Relaxed structures: In0.625Ga0.375As0.5625Sb0.4375/GaSb on InAs(110)

Each layer is strained to the substrate's lattice, and an alloy is one quasirandom cell.

A superlattice of the two layers (As18Ga44In20Sb46), relaxed in r2SCAN:
128
Lattice="8.6069 0 0 0 12.172 0 0 0 34.6666" pbc="T T T"
In 0.109 0.008 1.113
Sb 6.551 4.541 1.066
In 4.28 6.116 1.128
As 2.119 10.486 1.1
Sb 6.475 10.539 1.072
In 4.181 12.099 1.058
Sb 2.047 4.473 1.174
Ga 0.015 6.125 1.209
As 0.118 1.478 3.297
Sb 4.187 1.533 3.329
As 4.288 7.513 3.321
In 6.501 8.907 3.34
In 2.108 8.98 3.321
Ga 2.014 3.021 3.413
In 6.582 2.997 3.402
As 0.018 7.347 3.388
As 2.027 4.474 5.43
In 4.267 5.901 5.388
As 6.5 10.545 5.383
In 0.037 12.052 5.371
As 6.586 4.581 5.528
Ga 0.053 5.993 5.509
As 2.095 10.437 5.54
In 4.265 11.937 5.477
Ga 2.118 3.122 7.499
Ga 6.494 3.132 7.517
In 6.613 9.018 7.505
Sb 0.007 1.584 7.567
Sb 4.299 1.641 7.552
As 0.128 7.453 7.592
Sb 4.201 7.621 7.578
Ga 2.014 9.069 7.595
Sb 6.574 4.566 9.719
As 2.089 10.442 9.685
In 4.156 12.085 9.747
Sb 2.049 4.452 9.813
Ga 0.051 6.144 9.754
Sb 6.484 10.563 9.812
In 0.121 0.009 9.864
In 4.277 6.087 9.882
In 2.107 8.991 11.938
As 0.128 1.474 12.036
Sb 4.182 1.521 12.026
In 6.586 2.988 12.041
As 0.028 7.345 11.965
As 4.287 7.524 12.044
In 6.509 8.909 12.047
Ga 2.015 3.019 12.071
As 2.027 4.463 14.086
In 4.271 5.891 14.088
Ga 0.047 5.989 14.098
As 6.499 10.557 14.084
In 0.04 12.066 14.123
As 6.586 4.566 14.171
As 2.104 10.436 14.16
In 4.266 11.944 14.192
As 0.099 7.483 16.147
Ga 2.129 3.126 16.175
Ga 6.479 3.154 16.192
Ga 2.028 9.044 16.19
In 6.585 9.06 16.218
Sb 4.31 1.624 16.291
Sb 8.6 1.597 16.335
Sb 4.216 7.582 16.308
Ga 0.024 6.193 18.279
Sb 2.122 10.673 18.333
Ga 4.281 0.066 18.415
Sb 2.142 4.616 18.377
Sb 6.472 4.655 18.373
Ga 0.011 0.081 18.482
Ga 4.289 6.127 18.472
Sb 6.467 10.746 18.462
Ga 6.458 3.117 20.538
Sb 0.001 7.678 20.499
Ga 2.15 9.209 20.544
Sb 0.005 1.595 20.622
Sb 4.295 1.581 20.577
Ga 2.147 3.116 20.559
Sb 4.301 7.68 20.597
Ga 6.455 9.205 20.593
Ga 4.304 0.072 22.744
Sb 2.154 4.638 22.722
Sb 6.451 4.63 22.713
Ga 4.303 6.162 22.75
Ga 8.605 6.158 22.686
Sb 2.152 10.715 22.726
Ga 0 0.065 22.763
Sb 6.455 10.713 22.756
Sb 0.001 1.593 24.905
Sb 4.301 1.596 24.894
Ga 2.148 3.123 24.892
Ga 6.457 3.12 24.888
Sb 0 7.664 24.878
Sb 4.302 7.676 24.906
Ga 2.147 9.198 24.897
Ga 6.458 9.193 24.909
Ga 4.302 0.069 27.046
Ga 0.001 0.073 27.056
Sb 2.151 4.631 27.066
Sb 6.455 4.636 27.057
Ga 0.002 6.161 27.067
Ga 4.301 6.156 27.058
Sb 2.148 10.712 27.074
Sb 6.458 10.718 27.063
Sb 4.305 1.583 29.205
Sb 8.604 1.597 29.206
Ga 2.154 3.112 29.234
Ga 6.452 3.123 29.226
Sb 4.305 7.676 29.212
Ga 6.456 9.2 29.224
Sb 8.604 7.671 29.251
Ga 2.15 9.196 29.254
Ga 0.001 0.058 31.339
Ga 4.302 0.065 31.361
Sb 2.155 4.644 31.396
Sb 6.45 4.639 31.399
Ga 0.004 6.155 31.434
Ga 4.297 6.168 31.374
Sb 2.145 10.713 31.431
Sb 6.461 10.709 31.387
Sb 0.018 1.583 33.47
Sb 4.285 1.608 33.491
Ga 6.471 3.087 33.54
Sb 4.281 7.716 33.504
Ga 6.483 9.151 33.523
Ga 2.134 3.126 33.555
Sb 0.021 7.626 33.649
Ga 2.122 9.225 33.639
